Relaxed structures from a DFT study of the etch step *Al + *OH + HF(g) + HF(g) → *Al-F + HF(g) + H2O(g) (HF turning OH into H2O, with a second HF as the proton's relay) on AlN(0001), with OH on three in four of the top Al atoms and H2O on the rest

They can include metastable forms, forms that only their symmetry keeps from distorting, and reference structures, such as a clean host or a free molecule. Many lattices were held, and may come from another functional. Learned potentials proposed many of the starting structures, and made any amorphous part.

A slab (48 Al, 2 F, 26 H, 48 N and 12 O atoms), relaxed in r2SCAN+rVV10 with the first 57 atoms held:
136
Lattice="10.7517 0 0 -5.3759 9.3113 0 0 0 25" pbc="T T F"
H 1.787 0.009 6
H -0.886 1.552 6
H 1.787 3.095 6.001
H 7.163 3.113 6
H 4.49 4.656 6.001
H 1.787 6.216 6.001
H 7.163 6.198 6.001
H -0.886 7.76 6.001
H 1.787 9.302 6.001
N 7.169 0.002 7.023
N 4.48 1.552 7.023
N 9.854 1.552 7.022
N 1.793 3.105 7.023
N 7.169 3.102 7.023
N -0.896 4.656 7.023
N 4.478 4.656 7.023
N -3.583 6.209 7.023
N 1.793 6.206 7.023
N -0.898 7.76 7.023
N 4.48 7.759 7.023
N -3.583 9.31 7.023
Al 3.62 0.064 7.588
Al 0.896 1.552 7.617
Al 6.199 1.552 7.587
Al 3.621 3.04 7.587
Al -1.755 3.167 7.588
Al 0.823 4.656 7.587
Al 6.272 4.655 7.617
Al -1.755 6.144 7.587
Al 3.62 6.271 7.587
Al 0.896 7.76 7.617
Al 6.199 7.759 7.588
Al 3.621 9.248 7.588
N 3.584 0 9.482
N 8.96 0 9.482
N 0.896 1.552 9.482
N 6.272 1.552 9.482
N -1.792 3.104 9.482
N 3.584 3.104 9.482
N 0.896 4.656 9.482
N 6.272 4.656 9.482
N -1.792 6.207 9.482
N 3.584 6.207 9.482
N -4.48 7.759 9.482
N 0.896 7.759 9.482
Al 1.792 0 10.071
Al 7.168 0 10.071
Al -0.896 1.552 10.071
Al 4.48 1.552 10.071
Al 1.792 3.104 10.071
Al 7.168 3.104 10.071
Al -0.896 4.656 10.071
Al 4.48 4.656 10.071
Al -3.584 6.207 10.071
Al 1.792 6.207 10.071
Al -0.896 7.759 10.071
Al 4.48 7.759 10.071
N 1.789 0.006 11.949
N 9.85 1.557 11.944
N 7.156 3.108 11.941
N 4.479 4.653 11.949
N -3.571 6.2 11.949
N 4.489 7.756 11.941
N 1.792 9.301 11.947
N 4.479 1.551 11.959
N 1.794 3.106 11.955
N -0.891 4.659 11.958
N 1.787 6.21 11.963
N -0.895 7.76 11.962
Al 3.589 9.302 12.549
Al 3.58 0 12.566
Al 6.279 1.547 12.556
Al 0.889 1.559 12.552
Al 3.585 3.105 12.578
Al 8.944 3.114 12.552
Al 0.895 4.651 12.587
Al 6.268 4.662 12.57
Al -1.784 6.204 12.597
Al 3.592 6.211 12.558
Al -4.471 7.748 12.553
Al 0.893 7.762 12.584
N 6.281 1.531 14.429
N 0.869 1.559 14.421
N 8.918 3.11 14.419
N 6.255 4.673 14.435
N 3.596 6.222 14.43
N -4.454 7.745 14.421
N 3.602 9.299 14.42
N 3.561 0.009 14.461
N 3.59 3.096 14.477
N 0.907 4.649 14.488
N -1.766 6.202 14.494
N 0.895 7.764 14.477
Al 4.497 1.544 15.007
Al 9.822 1.563 14.969
Al 1.812 6.217 15.004
Al -3.616 9.309 14.984
Al 7.196 0.001 15.07
Al 1.787 3.08 15.104
Al 7.121 3.113 15.054
Al -0.904 4.619 15.096
Al 4.48 4.672 15.07
Al -3.576 6.193 15.092
Al -0.901 7.77 15.097
Al 4.509 7.764 15.052
O 1.488 0.109 16.797
O 7.382 0.157 16.816
O 4.659 1.295 16.823
O 9.553 1.641 16.788
O 1.707 2.675 16.802
O 6.783 3.045 16.774
O -1.001 4.229 16.798
O 4.209 4.893 16.795
O 7.086 6.094 16.826
O 2.038 6.249 16.787
O 4.681 7.951 16.802
O -0.954 8.07 16.825
H 4.613 0.275 17.024
H 8.683 1.169 17.018
H -1.223 2.631 17.024
H -4.756 8.944 17.023
H 1.476 1.095 17.057
H 5.507 1.687 17.148
H 2.868 5.744 17.058
H 6.993 3.874 17.231
H 5.044 7.152 17.216
H -2.977 6.52 17.346
H 2.339 8.693 17.286
H 4.64 4.325 17.44
H -0.405 4.479 17.517
H -0.491 7.561 17.519
H 1.665 3.277 17.556
H 1.371 6.463 17.606
F 0.536 6.66 18.561
F 0.814 4.354 18.944
H 0.687 5.343 18.937

A slab (48 Al, 2 F, 26 H, 48 N and 12 O atoms), relaxed in r2SCAN+rVV10 with the first 57 atoms held:
136
Lattice="10.7517 0 0 -5.3759 9.3113 0 0 0 25" pbc="T T F"
H 1.787 0.009 6
H -0.886 1.552 6
H 1.787 3.095 6.001
H 7.163 3.113 6
H 4.49 4.656 6.001
H 1.787 6.216 6.001
H 7.163 6.198 6.001
H -0.886 7.76 6.001
H 1.787 9.302 6.001
N 7.169 0.002 7.023
N 4.48 1.552 7.023
N 9.854 1.552 7.022
N 1.793 3.105 7.023
N 7.169 3.102 7.023
N -0.896 4.656 7.023
N 4.478 4.656 7.023
N -3.583 6.209 7.023
N 1.793 6.206 7.023
N -0.898 7.76 7.023
N 4.48 7.759 7.023
N -3.583 9.31 7.023
Al 3.62 0.064 7.588
Al 0.896 1.552 7.617
Al 6.199 1.552 7.587
Al 3.621 3.04 7.587
Al -1.755 3.167 7.588
Al 0.823 4.656 7.587
Al 6.272 4.655 7.617
Al -1.755 6.144 7.587
Al 3.62 6.271 7.587
Al 0.896 7.76 7.617
Al 6.199 7.759 7.588
Al 3.621 9.248 7.588
N 3.584 0 9.482
N 8.96 0 9.482
N 0.896 1.552 9.482
N 6.272 1.552 9.482
N -1.792 3.104 9.482
N 3.584 3.104 9.482
N 0.896 4.656 9.482
N 6.272 4.656 9.482
N -1.792 6.207 9.482
N 3.584 6.207 9.482
N -4.48 7.759 9.482
N 0.896 7.759 9.482
Al 1.792 0 10.071
Al 7.168 0 10.071
Al -0.896 1.552 10.071
Al 4.48 1.552 10.071
Al 1.792 3.104 10.071
Al 7.168 3.104 10.071
Al -0.896 4.656 10.071
Al 4.48 4.656 10.071
Al -3.584 6.207 10.071
Al 1.792 6.207 10.071
Al -0.896 7.759 10.071
Al 4.48 7.759 10.071
N 1.787 0.006 11.95
N 9.85 1.555 11.942
N 7.155 3.109 11.94
N 4.479 4.66 11.948
N 4.489 7.754 11.944
N 1.792 9.299 11.946
N 4.48 1.552 11.952
N 1.792 3.106 11.954
N -0.892 4.662 11.962
N -3.57 6.2 11.952
N 1.788 6.209 11.963
N -0.895 7.758 11.966
Al 8.944 3.112 12.546
Al 3.588 9.3 12.548
Al 3.581 0.003 12.559
Al 6.28 1.545 12.552
Al 0.887 1.559 12.551
Al 3.588 3.109 12.565
Al 0.895 4.653 12.588
Al 6.268 4.661 12.571
Al -1.787 6.205 12.609
Al 3.588 6.213 12.566
Al -4.47 7.747 12.557
Al 0.895 7.76 12.59
N 3.564 0.019 14.446
N 6.282 1.527 14.421
N 0.863 1.56 14.425
N 8.919 3.102 14.407
N 6.257 4.667 14.439
N 3.589 6.226 14.445
N -4.448 7.743 14.428
N 3.602 9.296 14.417
N 3.596 3.104 14.452
N 0.906 4.644 14.49
N -1.771 6.202 14.52
N 0.898 7.758 14.482
Al 1.769 0.002 14.981
Al 4.498 1.553 14.998
Al 9.818 1.557 14.966
Al 7.13 3.103 15.046
Al 1.805 6.21 15.033
Al 1.801 3.073 15.078
Al -0.907 4.605 15.093
Al 4.479 4.667 15.067
Al 7.169 6.188 15.111
Al -0.899 7.781 15.098
Al 4.512 7.77 15.06
Al 1.821 9.31 15.074
O 1.538 0.121 16.803
O 7.412 0.145 16.812
O 4.687 1.348 16.815
O 9.599 1.626 16.785
O 1.853 2.681 16.791
O 6.847 2.975 16.768
O -0.998 4.182 16.786
O 4.211 4.743 16.813
O 6.969 6.081 16.841
O 2.018 6.18 16.837
O 4.719 7.949 16.805
O -0.825 8.132 16.805
H 4.692 0.328 17.02
H 8.742 1.142 17.031
H -1.174 2.624 17.023
H -4.723 9.005 17.038
H 1.577 1.108 17.052
H 5.53 1.787 17.111
H 2.88 5.715 17.068
H 5.243 7.217 17.171
H 2.54 3.087 17.333
H 7.107 3.747 17.286
H 2.22 8.647 17.302
H 5.003 4.837 17.355
H -0.458 4.608 17.482
H -3.089 6.25 17.495
H 1.282 5.983 17.584
H -1.231 7.661 17.554
F 0.378 5.642 18.498
H -0.806 6.192 18.731
F -1.73 6.615 18.775

A slab (48 Al, 2 F, 26 H, 48 N and 12 O atoms), relaxed in r2SCAN+rVV10 with the first 57 atoms held:
136
Lattice="10.7517 0 0 -5.3759 9.3113 0 0 0 25" pbc="T T F"
H 1.787 0.009 6
H -0.886 1.552 6
H 1.787 3.095 6.001
H 7.163 3.113 6
H 4.49 4.656 6.001
H 1.787 6.216 6.001
H 7.163 6.198 6.001
H -0.886 7.76 6.001
H 1.787 9.302 6.001
N 7.169 0.002 7.023
N 4.48 1.552 7.023
N 9.854 1.552 7.022
N 1.793 3.105 7.023
N 7.169 3.102 7.023
N -0.896 4.656 7.023
N 4.478 4.656 7.023
N -3.583 6.209 7.023
N 1.793 6.206 7.023
N -0.898 7.76 7.023
N 4.48 7.759 7.023
N -3.583 9.31 7.023
Al 3.62 0.064 7.588
Al 0.896 1.552 7.617
Al 6.199 1.552 7.587
Al 3.621 3.04 7.587
Al -1.755 3.167 7.588
Al 0.823 4.656 7.587
Al 6.272 4.655 7.617
Al -1.755 6.144 7.587
Al 3.62 6.271 7.587
Al 0.896 7.76 7.617
Al 6.199 7.759 7.588
Al 3.621 9.248 7.588
N 3.584 0 9.482
N 8.96 0 9.482
N 0.896 1.552 9.482
N 6.272 1.552 9.482
N -1.792 3.104 9.482
N 3.584 3.104 9.482
N 0.896 4.656 9.482
N 6.272 4.656 9.482
N -1.792 6.207 9.482
N 3.584 6.207 9.482
N -4.48 7.759 9.482
N 0.896 7.759 9.482
Al 1.792 0 10.071
Al 7.168 0 10.071
Al -0.896 1.552 10.071
Al 4.48 1.552 10.071
Al 1.792 3.104 10.071
Al 7.168 3.104 10.071
Al -0.896 4.656 10.071
Al 4.48 4.656 10.071
Al -3.584 6.207 10.071
Al 1.792 6.207 10.071
Al -0.896 7.759 10.071
Al 4.48 7.759 10.071
N 9.85 1.556 11.942
N 7.155 3.107 11.941
N 4.481 4.658 11.947
N 4.49 7.755 11.943
N 1.792 9.299 11.946
N 1.788 0.006 11.95
N 4.48 1.551 11.954
N 1.793 3.105 11.954
N -0.894 4.662 11.961
N -3.572 6.2 11.952
N 1.789 6.208 11.962
N -0.895 7.759 11.967
Al 8.943 3.112 12.546
Al 3.588 9.302 12.548
Al 3.58 0.003 12.564
Al 6.28 1.544 12.556
Al 0.887 1.559 12.552
Al 3.589 3.109 12.567
Al 0.895 4.652 12.583
Al 6.268 4.661 12.574
Al -1.789 6.207 12.608
Al 3.591 6.211 12.562
Al -4.47 7.748 12.558
Al 0.896 7.76 12.587
N 6.282 1.524 14.426
N 0.863 1.562 14.426
N 8.919 3.105 14.409
N 6.257 4.665 14.442
N 3.596 6.224 14.44
N -4.45 7.747 14.428
N 3.602 9.3 14.416
N 3.562 0.019 14.455
N 3.597 3.104 14.454
N 0.905 4.643 14.482
N -1.776 6.207 14.517
N 0.902 7.754 14.478
Al 1.765 0.003 14.987
Al 4.498 1.553 15.004
Al 9.818 1.561 14.966
Al 1.811 6.206 15.013
Al 1.801 3.074 15.076
Al 7.13 3.103 15.051
Al -0.91 4.614 15.084
Al 4.481 4.665 15.072
Al 7.164 6.192 15.119
Al -0.898 7.785 15.094
Al 4.511 7.772 15.055
Al 1.823 9.308 15.08
O 1.527 0.14 16.805
O 7.43 0.128 16.818
O 4.677 1.348 16.822
O 9.609 1.66 16.79
O 1.86 2.693 16.793
O 6.844 2.961 16.772
O -0.997 4.219 16.784
O 4.192 4.727 16.82
O 6.898 6.091 16.835
O 2.025 6.172 16.817
O 4.689 7.957 16.802
O -0.899 8.137 16.805
H 4.671 0.329 17.033
H 8.743 1.2 17.036
H -1.149 2.658 17.03
H 1.577 1.127 17.052
H 5.519 1.789 17.121
H 2.866 5.673 17.072
H -4.729 9.036 17.053
H 5.243 7.241 17.162
H 2.582 3.074 17.308
H 7.078 3.731 17.304
H 2.421 8.662 17.259
H 4.977 4.906 17.353
H -0.569 4.77 17.463
H 1.255 6.122 17.526
H -3.208 6.263 17.541
H -0.516 7.531 17.466
F 0.126 6.138 18.297
H -1.259 6.185 18.864
F -2.203 6.22 19.056

A slab (48 Al, 2 F, 26 H, 48 N and 12 O atoms), relaxed in r2SCAN+rVV10 with the first 57 atoms held:
136
Lattice="10.7517 0 0 -5.3759 9.3113 0 0 0 25" pbc="T T F"
H 1.787 0.009 6.001
H -0.886 1.552 6
H 1.787 3.095 6.001
H 7.163 3.113 6
H 4.49 4.656 6.001
H 1.787 6.216 6.001
H 7.163 6.198 6.001
H -0.886 7.76 6.001
H 1.787 9.302 6.001
N 7.169 0.002 7.023
N 4.48 1.552 7.023
N 9.854 1.552 7.022
N 1.793 3.105 7.023
N 7.169 3.102 7.023
N -0.896 4.656 7.023
N 4.478 4.656 7.023
N -3.583 6.209 7.023
N 1.793 6.206 7.023
N -0.898 7.76 7.023
N 4.48 7.759 7.023
N -3.583 9.31 7.023
Al 3.62 0.064 7.588
Al 0.896 1.552 7.617
Al 6.199 1.552 7.587
Al 3.621 3.04 7.587
Al -1.755 3.167 7.588
Al 0.823 4.656 7.587
Al 6.272 4.655 7.617
Al -1.755 6.144 7.587
Al 3.62 6.271 7.587
Al 0.896 7.76 7.617
Al 6.199 7.759 7.588
Al 3.621 9.248 7.588
N 3.584 0 9.482
N 8.96 0 9.482
N 0.896 1.552 9.482
N 6.272 1.552 9.482
N -1.792 3.104 9.482
N 3.584 3.104 9.482
N 0.896 4.656 9.482
N 6.272 4.656 9.482
N -1.792 6.207 9.482
N 3.584 6.207 9.482
N -4.48 7.759 9.482
N 0.896 7.759 9.482
Al 1.792 0 10.071
Al 7.168 0 10.071
Al -0.896 1.552 10.071
Al 4.48 1.552 10.071
Al 1.792 3.104 10.071
Al 7.168 3.104 10.071
Al -0.896 4.656 10.071
Al 4.48 4.656 10.071
Al -3.584 6.207 10.071
Al 1.792 6.207 10.071
Al -0.896 7.759 10.071
Al 4.48 7.759 10.071
N -0.9 1.563 11.946
N 1.792 3.099 11.945
N 7.164 3.106 11.944
N -3.576 6.202 11.948
N 4.48 7.756 11.948
N 1.795 9.301 11.941
N 1.795 0 11.957
N 4.481 1.545 11.961
N -0.894 4.673 11.96
N 4.477 4.663 11.951
N 1.782 6.202 11.953
N -0.892 7.757 11.963
Al 8.962 -0.001 12.541
Al 6.285 1.543 12.549
Al 0.89 1.555 12.545
Al 3.583 3.107 12.546
Al 6.274 7.745 12.549
Al -1.794 3.132 12.565
Al 0.893 4.647 12.59
Al 6.273 4.659 12.555
Al -1.792 6.214 12.618
Al 3.565 6.215 12.577
Al 0.899 7.754 12.584
Al -1.784 9.296 12.583
N 8.98 0.01 14.415
N 0.872 1.542 14.421
N 6.292 1.528 14.427
N -1.8 3.145 14.434
N 3.596 3.104 14.431
N 6.263 4.654 14.422
N 6.277 7.746 14.424
N 0.915 4.594 14.469
N -1.82 6.237 14.516
N 3.554 6.226 14.46
N 0.927 7.772 14.451
N -1.792 9.303 14.491
Al 4.5 1.559 14.969
Al 9.827 1.58 14.954
Al 1.806 3.059 15.041
Al 7.16 3.107 15.029
Al 4.48 4.668 14.993
Al 4.486 7.775 15.028
Al -3.601 9.299 14.963
Al 1.83 9.3 15.041
Al 1.718 6.181 15.148
Al 7.142 6.192 15.078
Al -0.869 4.711 15.197
Al -0.822 7.731 15.192
F 0.057 6.169 16.241
O 1.543 0.131 16.801
O 4.647 1.659 16.808
O 9.634 1.665 16.793
O 1.861 2.714 16.784
O 6.856 2.908 16.765
O 4.431 4.742 16.788
O 6.871 6.085 16.82
O 4.651 8.018 16.787
O 1.96 9.225 16.812
O -1.235 4.112 16.859
O 2.377 6.005 16.894
O -0.737 8.401 16.926
H 1.576 1.128 17.014
H 5.545 2.132 17.013
H -1.195 2.714 17.01
H 3.34 5.485 16.999
H -4.734 9.054 17.021
H 4.637 0.701 17.116
H 8.8 1.218 17.07
H 5.275 5.094 17.135
H 2.634 8.602 17.128
H 2.688 2.93 17.232
H 5.16 7.296 17.188
H 0.212 8.39 17.172
H 7.116 3.658 17.311
H 1.733 5.701 17.541
H -3.196 6.328 17.466
H -1.059 4.713 17.592
H -1.329 7.46 17.839
F -1.739 6.737 18.406

A slab (48 Al, 2 F, 26 H, 48 N and 12 O atoms), relaxed in r2SCAN+rVV10 with the first 57 atoms held:
136
Lattice="10.7517 0 0 -5.3759 9.3113 0 0 0 25" pbc="T T F"
H 1.787 0.009 6
H -0.886 1.552 6
H 1.787 3.095 6.001
H 7.163 3.113 6
H 4.49 4.656 6.001
H 1.787 6.216 6.001
H 7.163 6.198 6.001
H -0.886 7.76 6.001
H 1.787 9.302 6.001
N 7.169 0.002 7.023
N 4.48 1.552 7.023
N 9.854 1.552 7.022
N 1.793 3.105 7.023
N 7.169 3.102 7.023
N -0.896 4.656 7.023
N 4.478 4.656 7.023
N -3.583 6.209 7.023
N 1.793 6.206 7.023
N -0.898 7.76 7.023
N 4.48 7.759 7.023
N -3.583 9.31 7.023
Al 3.62 0.064 7.588
Al 0.896 1.552 7.617
Al 6.199 1.552 7.587
Al 3.621 3.04 7.587
Al -1.755 3.167 7.588
Al 0.823 4.656 7.587
Al 6.272 4.655 7.617
Al -1.755 6.144 7.587
Al 3.62 6.271 7.587
Al 0.896 7.76 7.617
Al 6.199 7.759 7.588
Al 3.621 9.248 7.588
N 3.584 0 9.482
N 8.96 0 9.482
N 0.896 1.552 9.482
N 6.272 1.552 9.482
N -1.792 3.104 9.482
N 3.584 3.104 9.482
N 0.896 4.656 9.482
N 6.272 4.656 9.482
N -1.792 6.207 9.482
N 3.584 6.207 9.482
N -4.48 7.759 9.482
N 0.896 7.759 9.482
Al 1.792 0 10.071
Al 7.168 0 10.071
Al -0.896 1.552 10.071
Al 4.48 1.552 10.071
Al 1.792 3.104 10.071
Al 7.168 3.104 10.071
Al -0.896 4.656 10.071
Al 4.48 4.656 10.071
Al -3.584 6.207 10.071
Al 1.792 6.207 10.071
Al -0.896 7.759 10.071
Al 4.48 7.759 10.071
N 1.781 0.013 11.947
N 4.483 4.656 11.946
N -3.576 6.2 11.94
N -0.902 7.765 11.95
N 4.484 7.754 11.944
N -0.899 1.558 11.953
N 4.483 1.554 11.955
N 1.795 3.103 11.962
N 7.17 3.105 11.952
N -0.885 4.646 11.961
N 1.781 6.211 11.955
N 1.79 9.308 11.954
Al -4.469 7.754 12.544
Al 3.592 9.309 12.546
Al 3.569 0.011 12.559
Al 0.885 1.56 12.585
Al 6.274 1.557 12.57
Al 3.592 3.106 12.576
Al 8.956 3.105 12.594
Al 0.905 4.652 12.593
Al 6.274 4.655 12.565
Al -1.784 6.197 12.554
Al 3.579 6.204 12.553
Al 0.885 7.762 12.563
N 3.547 0.012 14.438
N 6.275 4.661 14.429
N -1.768 6.192 14.427
N 3.569 6.214 14.425
N -4.462 7.739 14.411
N 0.86 7.777 14.449
N 3.594 9.286 14.42
N 6.284 1.547 14.46
N 0.865 1.569 14.467
N 3.609 3.108 14.461
N 8.949 3.11 14.49
N 0.925 4.655 14.496
Al -3.568 6.192 15.037
Al 4.501 7.74 14.974
Al -0.936 7.767 14.993
Al 1.801 9.306 14.99
Al 4.483 1.538 15.062
Al 9.823 1.537 15.098
Al 1.818 3.087 15.079
Al 7.146 3.12 15.103
Al -0.878 4.651 15.077
Al 4.489 4.683 15.056
Al 1.794 6.236 15.073
Al -3.63 9.31 15.062
O 9.486 1.253 16.793
O 4.386 1.355 16.81
O 1.963 2.915 16.845
O 6.855 3.263 16.818
O -0.815 4.623 16.844
O 4.537 4.989 16.791
O -3.366 6.324 16.792
O 1.771 6.604 16.781
O 4.677 7.576 16.798
O -1.275 7.77 16.806
O 1.959 9.127 16.805
O -3.895 9.155 16.79
H 4.694 6.577 17.021
H -2.131 7.197 16.997
H 1.942 8.121 17.033
H 8.211 0.27 17.053
H 2.812 2.497 17.096
H 5.525 8.038 17.071
H 5.224 4.465 17.233
H -1.386 8.678 17.163
H 1.336 0.666 17.273
H 5.126 1.748 17.294
H -0.042 4.965 17.327
H 7.436 5.481 17.262
H 9.51 1.916 17.504
H 7.495 3.041 17.512
H 1.913 5.968 17.503
H 1.663 3.837 17.802
H -1.386 3.88 17.801
F 1.4 4.593 18.446
F -1.804 3.246 18.507

A slab (48 Al, 2 F, 26 H, 48 N and 12 O atoms), relaxed in r2SCAN+rVV10 with the first 57 atoms held:
136
Lattice="10.7517 0 0 -5.3759 9.3113 0 0 0 25" pbc="T T F"
H 1.787 0.009 6
H -0.886 1.552 6
H 1.787 3.095 6.001
H 7.163 3.113 6
H 4.49 4.656 6.001
H 1.787 6.216 6.001
H 7.163 6.198 6.001
H -0.886 7.76 6.001
H 1.787 9.302 6.001
N 7.169 0.002 7.023
N 4.48 1.552 7.023
N 9.854 1.552 7.022
N 1.793 3.105 7.023
N 7.169 3.102 7.023
N -0.896 4.656 7.023
N 4.478 4.656 7.023
N -3.583 6.209 7.023
N 1.793 6.206 7.023
N -0.898 7.76 7.023
N 4.48 7.759 7.023
N -3.583 9.31 7.023
Al 3.62 0.064 7.588
Al 0.896 1.552 7.617
Al 6.199 1.552 7.587
Al 3.621 3.04 7.587
Al -1.755 3.167 7.588
Al 0.823 4.656 7.587
Al 6.272 4.655 7.617
Al -1.755 6.144 7.587
Al 3.62 6.271 7.587
Al 0.896 7.76 7.617
Al 6.199 7.759 7.588
Al 3.621 9.248 7.588
N 3.584 0 9.482
N 8.96 0 9.482
N 0.896 1.552 9.482
N 6.272 1.552 9.482
N -1.792 3.104 9.482
N 3.584 3.104 9.482
N 0.896 4.656 9.482
N 6.272 4.656 9.482
N -1.792 6.207 9.482
N 3.584 6.207 9.482
N -4.48 7.759 9.482
N 0.896 7.759 9.482
Al 1.792 0 10.071
Al 7.168 0 10.071
Al -0.896 1.552 10.071
Al 4.48 1.552 10.071
Al 1.792 3.104 10.071
Al 7.168 3.104 10.071
Al -0.896 4.656 10.071
Al 4.48 4.656 10.071
Al -3.584 6.207 10.071
Al 1.792 6.207 10.071
Al -0.896 7.759 10.071
Al 4.48 7.759 10.071
N 1.788 0.008 11.949
N 9.85 1.556 11.939
N 7.162 3.107 11.941
N 4.477 4.654 11.945
N 4.488 7.754 11.942
N 4.483 1.552 11.953
N 1.79 3.109 11.955
N -0.887 4.661 11.962
N -3.574 6.197 11.953
N 1.786 6.21 11.962
N -0.897 7.76 11.964
N 1.79 9.304 11.953
Al -4.472 7.751 12.548
Al 3.594 9.305 12.545
Al 3.58 0.008 12.561
Al 0.883 1.564 12.555
Al 6.277 1.555 12.561
Al 3.584 3.102 12.573
Al 8.953 3.112 12.559
Al 0.898 4.655 12.606
Al 6.264 4.652 12.564
Al -1.785 6.201 12.592
Al 3.586 6.208 12.563
Al 0.894 7.757 12.577
N 6.291 1.546 14.446
N 0.86 1.56 14.421
N 8.938 3.113 14.422
N 6.25 4.652 14.43
N 3.591 6.218 14.435
N -4.454 7.747 14.422
N 3.599 9.293 14.412
N 3.561 0.013 14.451
N 3.59 3.091 14.454
N 0.912 4.657 14.512
N -1.78 6.209 14.498
N 0.885 7.769 14.476
Al 1.759 0.011 14.971
Al 7.196 0.002 14.994
Al 9.819 1.56 15.027
Al 7.154 6.187 15.043
Al -0.911 7.776 15.043
Al 4.505 7.756 15.049
Al 4.493 1.55 15.063
Al 1.797 3.07 15.093
Al 7.16 3.119 15.062
Al -0.902 4.62 15.127
Al 4.463 4.66 15.06
Al 1.814 6.223 15.071
O 1.519 0.052 16.792
O 4.625 1.278 16.802
O 9.544 1.446 16.765
O 1.782 2.641 16.796
O 6.947 3.231 16.813
O -1.062 4.341 16.827
O 4.237 4.782 16.798
O 7.015 6.07 16.812
O 1.983 6.431 16.833
O 4.685 7.904 16.798
O -0.853 8.042 16.836
O 2.082 9.263 16.831
H 8.31 0.497 17.034
H 6.956 5.118 17.042
H -4.736 8.916 17.029
H -0.811 9.055 17.02
H 1.541 1.027 17.07
H 2.79 5.962 17.13
H 2.203 8.334 17.142
H 5.393 1.694 17.22
H -1.025 2.287 17.217
H 4.988 7.083 17.211
H 7.779 3.23 17.305
H 2.392 3.081 17.395
H 4.805 4.263 17.376
H -0.619 4.841 17.534
H -1.413 7.596 17.573
H -3.019 6.62 17.766
H 1.01 6.103 17.901
F -2.388 7.06 18.479
F 0.367 5.822 18.588

A slab (48 Al, 2 F, 26 H, 48 N and 12 O atoms), relaxed in r2SCAN+rVV10 with the first 57 atoms held:
136
Lattice="10.7517 0 0 -5.3759 9.3113 0 0 0 25" pbc="T T F"
H 1.787 0.009 6
H -0.886 1.552 6
H 1.787 3.095 6.001
H 7.163 3.113 6
H 4.49 4.656 6.001
H 1.787 6.216 6.001
H 7.163 6.198 6.001
H -0.886 7.76 6.001
H 1.787 9.302 6.001
N 7.169 0.002 7.023
N 4.48 1.552 7.023
N 9.854 1.552 7.022
N 1.793 3.105 7.023
N 7.169 3.102 7.023
N -0.896 4.656 7.023
N 4.478 4.656 7.023
N -3.583 6.209 7.023
N 1.793 6.206 7.023
N -0.898 7.76 7.023
N 4.48 7.759 7.023
N -3.583 9.31 7.023
Al 3.62 0.064 7.588
Al 0.896 1.552 7.617
Al 6.199 1.552 7.587
Al 3.621 3.04 7.587
Al -1.755 3.167 7.588
Al 0.823 4.656 7.587
Al 6.272 4.655 7.617
Al -1.755 6.144 7.587
Al 3.62 6.271 7.587
Al 0.896 7.76 7.617
Al 6.199 7.759 7.588
Al 3.621 9.248 7.588
N 3.584 0 9.482
N 8.96 0 9.482
N 0.896 1.552 9.482
N 6.272 1.552 9.482
N -1.792 3.104 9.482
N 3.584 3.104 9.482
N 0.896 4.656 9.482
N 6.272 4.656 9.482
N -1.792 6.207 9.482
N 3.584 6.207 9.482
N -4.48 7.759 9.482
N 0.896 7.759 9.482
Al 1.792 0 10.071
Al 7.168 0 10.071
Al -0.896 1.552 10.071
Al 4.48 1.552 10.071
Al 1.792 3.104 10.071
Al 7.168 3.104 10.071
Al -0.896 4.656 10.071
Al 4.48 4.656 10.071
Al -3.584 6.207 10.071
Al 1.792 6.207 10.071
Al -0.896 7.759 10.071
Al 4.48 7.759 10.071
N 1.786 0.006 11.948
N 9.85 1.557 11.941
N 7.162 3.107 11.943
N -3.576 6.198 11.947
N 4.488 7.754 11.942
N 4.478 1.555 11.956
N 1.793 3.11 11.96
N -0.888 4.656 11.959
N 4.48 4.652 11.952
N 1.785 6.209 11.963
N -0.893 7.765 11.957
N 1.791 9.301 11.952
Al -4.473 7.748 12.548
Al 3.594 9.305 12.546
Al 3.579 0.006 12.559
Al 0.885 1.563 12.555
Al 6.275 1.553 12.555
Al 3.583 3.106 12.59
Al 8.951 3.109 12.564
Al 0.896 4.655 12.602
Al 6.27 4.654 12.572
Al -1.785 6.206 12.571
Al 3.587 6.207 12.562
Al 0.893 7.757 12.58
N 3.556 0.008 14.448
N 6.283 1.536 14.428
N 0.865 1.559 14.419
N 8.936 3.112 14.435
N 6.269 4.659 14.443
N 3.589 6.218 14.431
N -4.456 7.744 14.424
N 3.601 9.293 14.414
N 3.586 3.099 14.488
N 0.901 4.66 14.511
N -1.773 6.215 14.455
N 0.883 7.765 14.482
Al 1.756 0.009 14.97
Al 7.193 0.001 14.996
Al 9.822 1.558 15.037
Al -0.918 7.77 15.049
Al 4.505 7.754 15.043
Al 4.493 1.542 15.056
Al 1.779 3.078 15.105
Al 7.145 3.099 15.075
Al -0.912 4.639 15.09
Al 4.484 4.672 15.073
Al -3.578 6.199 15.055
Al 1.814 6.22 15.066
O 1.49 0.084 16.786
O 4.629 1.228 16.79
O 9.514 1.408 16.771
O 1.603 2.71 16.804
O 6.84 2.956 16.792
O -1.203 4.567 16.814
O 4.331 4.929 16.801
O -3.413 6.127 16.817
O 2.017 6.351 16.839
O 4.713 7.866 16.793
O -0.839 8.071 16.843
O 2.071 9.248 16.826
H 8.3 0.507 17.016
H -2.642 5.523 16.987
H -4.731 8.893 17.036
H -0.763 9.136 16.972
H 1.454 1.05 17.077
H 2.892 5.945 17.056
H 5.391 1.683 17.191
H 4.877 7.01 17.215
H 2.199 8.333 17.157
H -1.202 2.241 17.258
H 7.348 3.497 17.403
H 4.849 4.373 17.392
H 1.679 3.34 17.53
H -0.532 4.73 17.502
H -1.463 7.759 17.561
H 1.289 5.65 17.805
H -3.089 6.948 17.888
F 0.847 5.012 18.459
F -2.58 7.458 18.605
